Relaxed structures: PtSSe on arsenene

In the stack, the two sheets are strained by up to about 3% to share a cell.

The stack (As14Pt7S7Se7), relaxed in r2SCAN+rVV10:
35
Lattice="9.4856 0 0 -4.7428 8.2148 0 0 0 21.5442" pbc="T T F"
As -0.001 0.001 7.002
As 6.098 1.174 7.004
As 2.71 2.347 7.003
As -0.678 3.522 7.002
As 5.421 4.693 7.003
As 2.032 5.866 7.002
As -1.352 7.042 7.002
As 4.065 0.786 8.377
As 0.673 1.958 8.374
As 6.776 3.129 8.378
As 3.39 4.301 8.377
As 0.001 5.477 8.378
As -3.385 6.652 8.369
As 2.709 7.819 8.374
Se 7.763 0.566 11.957
Se 1.671 1.734 11.956
Se 5.053 2.907 11.952
Se -1.046 4.08 11.953
Se 2.341 5.258 11.953
Se 5.727 6.426 11.962
Se -0.367 7.601 11.954
Pt 0.31 0.17 13.322
Pt 3.698 1.345 13.321
Pt 7.086 2.518 13.321
Pt 0.987 3.691 13.319
Pt 4.374 4.863 13.322
Pt -1.722 6.037 13.321
Pt 1.664 7.21 13.321
S 5.731 0.952 14.556
S -0.368 2.127 14.554
S 3.018 3.299 14.555
S 6.407 4.474 14.555
S 0.311 5.647 14.554
S 3.698 6.819 14.554
S -2.399 7.994 14.554
